Relaxed crystal structures

PbTeO3 (R3c), relaxed in r2SCAN:
{"group": "R3c", "cell": {"a": 5.975, "c": 17.391}, "sites": [["Pb", "6a", 0, 0, 0], ["Te", "6a", 0, 0, 0.2204], ["O", "18b", 0.3521, 0.9561, 0.9376]]}

PbTeO3 (R3m), relaxed in r2SCAN:
{"group": "R3m", "cell": {"a": 6.046, "c": 9.396}, "sites": [["Pb", "3a", 0, 0, 0], ["Te", "3a", 0, 0, 0.3891], ["O", "9b", 0.8418, 0.1582, 0.4862]]}

RbTeO3 (R3m), relaxed in r2SCAN:
{"group": "R3m", "cell": {"a": 5.891, "c": 14.686}, "sites": [["Te", "3a", 0, 0, 0], ["Te", "3a", 0, 0, 0.4908], ["Rb", "3a", 0, 0, 0.2527], ["Rb", "3a", 0, 0, 0.7542], ["O", "9b", 0.1647, 0.8353, 0.0906], ["O", "9b", 0.8426, 0.1574, 0.935]]}

Rb2WO3(TeO3) (R3m), relaxed in r2SCAN:
{"group": "R3m", "cell": {"a": 5.934, "c": 15.833}, "sites": [["W", "3a", 0, 0, 0], ["Te", "3a", 0, 0, 0.4787], ["Rb", "3a", 0, 0, 0.2483], ["Rb", "3a", 0, 0, 0.7501], ["O", "9b", 0.1679, 0.8321, 0.0904], ["O", "9b", 0.8488, 0.1512, 0.9472]]}

Tl2WO3(TeO3) (R3m), relaxed in r2SCAN:
{"group": "R3m", "cell": {"a": 5.892, "c": 16.146}, "sites": [["W", "3a", 0, 0, 0], ["Te", "3a", 0, 0, 0.4751], ["Tl", "3a", 0, 0, 0.2408], ["Tl", "3a", 0, 0, 0.7379], ["O", "9b", 0.1664, 0.8336, 0.0886], ["O", "9b", 0.8465, 0.1535, 0.949]]}

BaZnOTe (R3m), relaxed in r2SCAN:
{"group": "R3m", "cell": {"a": 4.314, "c": 19.359}, "sites": [["Zn", "3a", 0, 0, 0], ["O", "3a", 0, 0, 0.0976], ["Te", "3a", 0, 0, 0.6121], ["Ba", "3a", 0, 0, 0.8005]]}

Ag2TeO3 (Cm), relaxed in r2SCAN:
{"group": "Im", "cell": {"a": 4.019, "b": 9.925, "c": 4.671, "beta": 94.57}, "sites": [["Te", "2a", 0, 0, 0], ["Ag", "4b", 0.0009, 0.3434, 0.0144], ["O", "2a", 0.9983, 0, 0.404], ["O", "4b", 0.3069, 0.1445, 0.9896]]}

Pb2CdTeO6 (R-3), relaxed in r2SCAN:
{"group": "R-3", "cell": {"a": 5.961, "c": 13.765}, "sites": [["Pb", "6c", 0, 0, 0.2609], ["Cd", "3a", 0, 0, 0], ["Te", "3b", 0, 0, 0.5], ["O", "18f", 0.0438, 0.4501, 0.2506]]}

WTeO5 (Pmm2), relaxed in r2SCAN:
{"group": "Pmm2", "cell": {"a": 3.822, "b": 6.72, "c": 3.984}, "sites": [["W", "1a", 0, 0, 0], ["O", "1a", 0, 0, 0.5584], ["O", "1c", 0.5, 0, 0.0505], ["O", "2g", 0, 0.2784, 0.0606], ["Te", "1b", 0, 0.5, 0.3743], ["O", "1d", 0.5, 0.5, 0.2754]]}

SrZnOTe (R3m), relaxed in r2SCAN:
{"group": "R3m", "cell": {"a": 4.182, "c": 18.575}, "sites": [["Zn", "3a", 0, 0, 0], ["O", "3a", 0, 0, 0.1017], ["Te", "3a", 0, 0, 0.607], ["Sr", "3a", 0, 0, 0.7994]]}

BaTeO3 (R3m), relaxed in r2SCAN:
{"group": "R3m", "cell": {"a": 6.161, "c": 8.449}, "sites": [["Ba", "3a", 0, 0, 0], ["Te", "3a", 0, 0, 0.4616], ["O", "9b", 0.8455, 0.1545, 0.5726]]}
